Relaxed structures: amorphous Si71B13Al8Y8 oxide

A learned potential made each cell by melting and quenching, and DFT then relaxed it at 0 K.

A cell of the glass, with its volume free (Al2B5O65Si25Y3), relaxed in r2SCAN+rVV10:
100
Lattice="11.2233 0 0 0 11.2233 0 0 0 11.2233" pbc="T T T"
O 4.262 10.426 0.468
Si 2.939 0.135 0.558
O 3.308 1.587 1.147
Si 0.231 10.251 1.1
O 8.661 4.934 1.167
O 4.093 4.157 1.323
O 5.891 2.107 1.375
Y 4.737 6.16 1.428
O 1.788 10.653 1.444
O 11.096 8.803 1.637
Y 0.748 6.9 1.655
O 10.496 0.102 1.839
Si 4.319 2.675 1.823
O 9.829 2.639 1.931
O 2.935 7.371 2.072
O 6.454 7.258 2.181
Si 9.658 4.237 2.286
O 10.984 5.087 2.429
Si 9.838 1.239 2.699
O 8.304 0.632 3.081
O 8.306 9.065 3.227
Si 7.419 7.698 3.341
O 4.42 2.526 3.416
Si 3.199 7.713 3.625
O 8.77 4.027 3.69
O 8.562 6.589 3.711
Y 6.141 1.533 4.002
O 3.868 9.095 4.024
Si 8.098 10.458 3.98
O 10.612 1.331 4.148
O 4.194 6.463 4.073
O 6.409 5.103 4.29
O 1.725 7.386 4.299
O 6.526 10.5 4.323
Si 8.038 5.239 4.44
O 6.446 7.708 4.741
Si 5.544 6.343 4.957
Al 5.043 9.793 5.103
O 9.116 10.694 5.248
O 4.601 0.344 5.285
Si 10.347 0.518 5.508
B 1.32 7.384 5.611
O 7.357 1.82 5.731
O 8.25 5.389 6.025
O 0.837 6.202 6.134
O 0.337 10.911 6.11
O 2.679 2.079 6.219
O 1.377 8.511 6.347
Si 3.705 0.826 6.524
O 5.234 5.946 6.485
O 9.901 1.741 6.635
O 4.865 8.927 6.619
O 3.247 4.672 6.689
B 9.053 6.007 6.921
O 2.81 10.769 6.876
B 4.587 4.888 7.041
Si 1.406 10.002 6.957
Si 8.17 1.712 7.066
Si 2.48 3.336 7.201
O 8.935 7.332 7.222
O 0.84 3.679 7.261
O 7.08 9.799 7.314
Si 0.397 5.34 7.411
O 10.033 5.199 7.458
O 4.722 1.378 7.688
B 8.231 10.259 7.832
O 5.227 4.015 7.876
Si 5.767 9.056 7.931
O 8.336 0.393 7.984
Al 10.957 2.336 8.047
O 7.849 2.905 8.086
B 9.583 8.144 8.146
O 9.273 9.474 8.233
O 1.112 9.801 8.52
O 0.666 1.058 8.58
Si 4.619 2.697 8.65
O 3.003 3.01 8.698
O 6.338 7.745 8.708
O 1.034 5.736 8.816
O 10.595 7.682 8.91
O 5.052 9.986 9.086
O 10.096 2.959 9.36
Si 8.536 3.253 9.526
Si 1.017 11.053 9.556
O 8.313 4.821 9.781
Si 0.317 6.786 9.869
O 5.292 2.468 10.067
O 2.421 0.255 10.247
Si 6.523 7.438 10.312
O 7.843 2.421 10.733
O 5.523 6.282 10.729
O 8.078 7.126 10.741
Si 5.474 10.177 10.652
O 0.011 10.579 10.73
O 6.48 0.221 10.79
O 10.471 6.023 10.89
O 1.404 7.344 10.855
Si 8.859 5.742 10.992
Si 6.396 1.802 11.067
O 6.246 8.848 11.09

A cell of the glass, with its volume free (Al3B5O65Si25Y2), relaxed in r2SCAN+rVV10:
100
Lattice="11.3655 0 0 0 11.3655 0 0 0 11.3655" pbc="T T T"
O 1.28 3.199 0.196
Si 2.387 4.42 0.254
B 3.861 10.639 0.393
O 7.427 1.522 0.503
B 0.341 10.772 0.464
O 10.136 2.169 0.574
Si 0.388 2.002 0.742
O 6.56 3.981 0.956
O 7.736 10.08 1.294
O 7.929 7.434 1.485
Si 6.769 2.547 1.572
O 11.122 10.689 1.715
O 3.619 10.829 1.695
O 2.874 4.601 1.777
O 5.319 2.097 2.214
O 0.709 1.668 2.325
Si 7.73 8.812 2.346
O 7.83 2.385 2.793
Si 0.223 0.247 2.966
O 6.324 8.802 3.094
Al 2.752 5.196 3.328
Al 3.237 11.205 3.295
O 9.014 8.856 3.376
Si 4.735 2.359 3.693
O 1.278 5.976 3.675
O 1.49 10.823 3.652
O 3.568 1.36 3.995
O 4.047 3.863 4.042
O 10.494 0.458 4.098
O 6.345 5.412 4.256
O 3.915 6.192 4.329
Si 7.625 2.464 4.372
Y 4.804 8.299 4.394
O 8.731 6.483 4.476
O 3.642 10.078 4.574
O 6.021 2.468 4.711
Si 9.375 7.963 4.679
O 8.355 3.851 4.783
Si 4.91 5.02 4.863
O 10.945 7.677 4.924
Si 7.799 5.332 5.008
Si 0.989 6.848 5
Al 1.978 9.8 5.13
O 8.292 1.239 5.161
O 2.061 8.066 5.168
Si 9.87 1.057 5.458
O 10.571 2.492 5.846
O 6.077 8.293 6.006
O 8.749 8.709 5.973
O 1.124 5.72 6.181
O 5.036 4.707 6.444
O 1.258 10.603 6.429
O 7.529 5.463 6.605
O 10.102 0.045 6.687
Si 7.369 8.81 6.808
B 10.111 3.23 6.92
O 8.829 2.952 7.346
O 1.884 3.268 7.377
Si 1.041 4.674 7.417
O 7.146 10.283 7.439
Si 0.163 11.181 7.437
O 10.834 4.218 7.521
Si 6.268 5.023 7.481
O 0.637 1.294 7.957
B 1.806 2.024 7.978
O 7.445 7.753 8.052
O 6.911 1.301 8.286
O 4.79 11.128 8.42
Si 7.8 2.603 8.513
O 6.649 3.831 8.545
O 5.71 6.173 8.485
B 6.217 7.485 8.531
O 2.897 1.496 8.61
O 11.248 10.137 8.645
Si 6.398 11.152 8.574
O 1.672 5.487 8.651
O 5.423 8.446 9.091
O 2.413 10.216 9.163
Si 3.448 0.111 9.253
O 1.109 7.878 9.399
Si 1.021 9.473 9.583
Si 1.928 6.552 9.833
O 8.667 2.483 9.851
O 3.466 7.068 10.078
O 6.748 10.745 10.111
O 7.739 5.937 10.516
Si 4.635 8.099 10.479
O 8.157 8.642 10.582
O 3.682 4.246 10.699
Y 5.748 4.916 10.659
O 3.783 0.295 10.84
O 9.157 11.304 10.807
Si 7.962 10.19 11.048
Si 8.881 1.525 11.142
O 0.617 9.638 11.149
O 1.535 5.779 11.194
O 0.744 0.614 11.304
O 5.78 7.276 11.33
Si 7.543 7.285 11.286
O 4.138 9.351 11.317

A cell of the glass, with its volume free (Al3B4O65Si25Y3), relaxed in r2SCAN+rVV10:
100
Lattice="11.0724 0 0 0 11.0724 0 0 0 11.0724" pbc="T T T"
Si 6.637 1.809 0.067
Si 1.03 6.459 0.064
Si 10.392 9.059 0.097
O 0.707 9.995 0.079
O 6.869 8.91 0.234
Si 6.349 7.444 0.387
O 2.348 7.292 0.514
O 5.196 2.221 0.723
Si 3.973 3.267 0.727
O 4.252 4.895 0.701
Si 3.351 8.52 0.825
O 0.696 5.295 1.116
O 4.735 7.632 1.128
O 7.738 1.914 1.258
O 9.791 3.555 1.338
O 7.169 6.65 1.55
O 9.831 8.896 1.602
Al 4.277 6.058 2.026
Si 8.493 3.011 2.146
O 3.094 9.44 2.11
O 3.356 3.118 2.241
Si 10.969 4.307 2.158
O 7.517 4.22 2.513
O 0.877 3.096 2.732
Si 6.993 5.696 2.853
O 2.926 6.605 2.937
Si 9.374 9.259 3.083
O 5.432 5.619 3.192
O 1.159 8.8 3.279
O 7.759 9.144 3.345
B 2.4 9.332 3.275
O 10.422 5.065 3.436
O 9.744 10.818 3.365
O 8.978 2.31 3.543
Si 2.307 3.212 3.457
B 6.88 10.126 3.71
O 7.241 0.354 3.894
O 5.561 9.821 3.946
Si 8.79 0.826 4.12
O 7.78 6.29 4.149
B 0.394 7.989 4.07
O 10.125 8.206 4.107
O 2.197 4.593 4.376
Si 2.472 6.212 4.404
O 2.955 9.819 4.427
O 2.664 2.11 4.61
O 0.983 6.903 4.722
Si 4.442 10.05 5.054
Y 10.891 4.783 5.503
O 3.523 6.68 5.524
O 9.07 0.72 5.702
O 4.899 3.068 5.698
Si 7.536 6.307 5.727
O 4.205 0.422 5.809
O 0.349 10.416 5.753
Si 3.716 2.013 5.867
O 6.356 5.281 6.13
O 4.627 8.977 6.25
O 7.346 7.795 6.341
O 10.533 3 6.515
O 8.947 5.747 6.47
Si 10.073 10.825 6.521
Si 3.644 7.765 6.719
Si 5.73 3.941 6.82
O 2.183 8.6 6.767
O 1.45 5.12 7.023
O 9.294 9.5 6.989
Y 1.917 10.952 6.987
O 2.9 1.983 7.29
O 6.938 2.965 7.334
Si 8.073 8.606 7.589
O 10.755 0.667 7.743
B 1.365 8.381 7.858
Si 10.563 2.329 7.968
O 4.743 4.266 8.019
O 0.563 7.358 8.042
Si 8.977 5.867 8.161
O 3.814 7.206 8.172
Si 0.833 5.762 8.313
O 8.733 7.403 8.496
O 7.116 9.499 8.471
O 10.391 5.265 8.615
O 9.143 2.496 8.749
Si 7.734 3.268 8.721
O 1.364 9.471 8.699
O 7.877 4.891 8.757
O 0.736 2.782 8.878
Al 2.368 2.279 9.062
O 2.271 0.542 9.407
Y 4.239 5.603 9.52
O 1.631 5.732 9.757
O 6.872 2.979 10.039
Al 7.538 9.963 10.109
Si 1.894 10.21 10.082
O 5.994 6.572 10.193
O 9.298 9.72 10.232
O 3.159 3.094 10.396
O 6.767 0.398 10.457
O 3.272 9.506 10.617
O 10.926 7.518 10.82

A cell of the glass, with its volume free (Al3B4O63Si24Y3), relaxed in r2SCAN+rVV10:
97
Lattice="11.1847 0 0 0 11.1847 0 0 0 11.1847" pbc="T T T"
O 1.111 7.728 0.017
Si 5.462 7.728 0.131
Si 4.898 1.464 0.162
O 1.084 0.144 0.275
O 3.867 7.46 0.302
Al 9.374 5.262 0.365
O 10.942 4.569 0.563
O 1.319 2.545 1.282
Y 8.721 8.557 1.335
O 6.237 7.867 1.533
O 2.32 9.29 1.592
Si 1.296 0.975 1.664
O 4.809 1.895 1.736
Si 0.276 3.684 1.784
Al 0.917 8.313 1.798
O 8.647 5.357 1.938
O 10.559 8.946 2.028
O 2.644 0.55 2.43
O 8.742 0.7 2.37
O 10.142 2.945 2.42
O 7.413 9.936 2.523
B 7.551 0.105 2.616
O 0.106 0.647 2.7
O 1.434 6.977 2.695
O 4.538 9.991 2.774
Si 2.972 10.178 2.754
B 5.44 1.673 2.908
Al 5.92 9.044 2.87
O 6.485 0.816 3.007
O 1.035 4.428 3.013
Si 9.963 1.478 3.078
Si 8.184 4.88 3.393
O 7.422 3.453 3.535
Si 1.374 5.821 3.75
O 7.124 6.034 3.832
O 5.182 2.354 4.095
O 2.205 9.817 4.131
O 6.12 8.349 4.424
O 8.81 7.973 4.496
O 9.295 4.792 4.565
O 2.752 5.741 4.626
O 9.822 1.613 4.678
Si 6.592 2.825 4.795
Si 7.277 7.33 4.752
O 0.251 6.147 4.891
O 8.824 10.499 5.133
O 0.011 9.091 5.389
Si 9.579 9.104 5.407
Si 1.64 9.318 5.531
O 7.417 1.67 5.586
Si 10.406 5.174 5.649
Si 8.851 0.866 5.759
O 6.238 4.045 5.842
O 2.532 8.032 5.968
Si 2.904 6.453 6.071
O 11.104 3.836 6.224
O 7.279 6.883 6.32
B 0.963 3.004 6.449
O 2.278 3.465 6.409
O 4.445 6.064 6.56
O 1.876 10.469 6.645
O 0.759 1.698 6.79
Si 5.361 4.78 6.947
O 9.704 5.984 6.883
O 9.161 8.626 6.984
B 3.292 2.853 7.085
O 1.856 5.909 7.18
Si 8.594 7.091 7.24
O 9.346 0.686 7.253
O 3.297 1.52 7.349
Si 1.873 0.687 7.407
O 4.332 3.65 7.596
O 6.191 5.084 8.366
Y 9.147 10.334 8.73
O 7.032 10.615 8.738
Si 1.709 5.893 8.779
O 8.043 6.995 8.76
O 1.563 0.437 8.963
O 0.202 6.312 9.209
O 2.73 7.097 9.287
O 2.272 4.548 9.438
Si 7.204 5.806 9.485
O 10.603 8.895 9.497
Y 4.318 4.565 9.863
O 2.711 9.59 10.097
Si 10.924 7.521 10.189
O 8.171 4.865 10.312
Si 6.695 10.315 10.263
Si 2.239 11.124 10.346
O 5.676 9.027 10.407
O 5.99 6.376 10.482
O 5.107 2.853 10.571
Si 2.641 8.076 10.592
O 3.516 0.804 10.798
O 8.163 9.882 10.872
O 6.075 0.366 11.131
O 9.731 6.982 11.161

A cell of the glass, with its volume free (Al2B5O65Si25Y3), relaxed in r2SCAN+rVV10:
100
Lattice="11.2985 0 0 0 11.2985 0 0 0 11.2985" pbc="T T T"
O 9.944 6.127 0
O 8.084 1.869 0.526
O 1.303 11.006 0.535
Si 8.533 3.434 0.715
Si 6.25 5.587 0.723
O 10.542 8.544 0.785
O 4.935 9.064 0.782
Si 8.357 0.333 0.885
Al 3.342 8.446 0.934
O 7.028 10.688 0.886
O 4.809 4.92 0.973
O 7.331 4.444 1.16
Si 10.323 7.01 1.264
Si 1.818 5.847 1.507
O 9.762 3.597 1.741
O 2.932 6.978 1.724
O 3.367 0.845 1.792
O 6.381 6.876 1.774
Si 2.112 11.133 1.892
O 0.331 6.376 2.015
O 2.863 9.652 2.288
O 8.909 0.319 2.412
O 2.023 4.558 2.464
O 9.225 6.874 2.452
Y 4.164 4.09 2.764
O 5.286 2.265 2.939
O 1.168 0.236 3.115
O 9.061 9.363 3.067
Si 4.236 1.123 3.172
Si 6.006 7.193 3.282
B 8.666 10.64 3.31
Y 10.878 4.156 3.441
O 4.816 8.27 3.528
Si 8.86 7.885 3.667
Si 3.877 9.557 3.681
O 4.712 10.945 3.705
O 5.485 5.73 3.881
O 7.324 7.626 4.122
O 3.075 1.734 4.187
O 0.56 2.534 4.317
Si 1.489 1.278 4.357
O 8.003 10.876 4.484
O 7.995 1.997 4.647
O 2.777 9.486 4.826
O 9.899 7.628 4.866
B 7.688 0.76 5.086
O 9.547 4.073 5.135
O 4.441 4.012 5.313
Si 5.675 5.132 5.416
O 7.021 4.346 5.61
O 1.391 0.334 5.672
Si 8.272 3.292 5.651
O 0.44 9.233 5.964
Si 1.794 10.1 5.954
Si 10.796 7.949 6.167
O 7.105 0.572 6.332
O 2.15 4.789 6.253
O 5.399 6.32 6.413
O 0.416 6.658 6.452
O 5.137 8.956 6.524
Si 3.412 3.833 6.562
O 2.983 7.275 6.645
Si 1.848 6.2 7.031
Si 4.544 7.571 7.075
O 2.974 2.399 7.244
O 8.156 2.581 7.152
O 9.806 8.248 7.396
O 2.596 10.059 7.352
B 7.496 1.412 7.478
Y 6.457 10.093 7.757
O 4.215 4.277 7.955
O 7.346 7.842 8.184
B 3.098 10.768 8.369
O 4.439 11.17 8.449
O 7.167 0.798 8.605
O 1.817 5.959 8.624
Si 8.897 7.623 8.571
Si 3.502 3.005 8.733
O 4.657 7.48 8.675
O 9.222 6.062 8.821
O 2.339 11.114 9.448
O 4.457 2.022 9.539
Al 6.154 7.55 9.518
B 4.696 0.695 9.615
O 11.196 4.512 9.599
O 2.314 3.53 9.669
Si 1.442 4.896 9.787
O 9.114 8.533 9.896
O 6.323 9.31 9.934
O 0.09 9.774 9.89
Si 9.772 5.13 10.031
O 8.853 3.903 10.47
Si 1.545 10.135 10.475
O 6.528 6.28 10.596
O 5.037 0.125 10.768
Si 10.082 9.45 10.796
O 2.394 8.843 10.855
O 1.691 5.542 11.227
O 9.411 10.85 11.217
Si 5.837 10.094 11.271
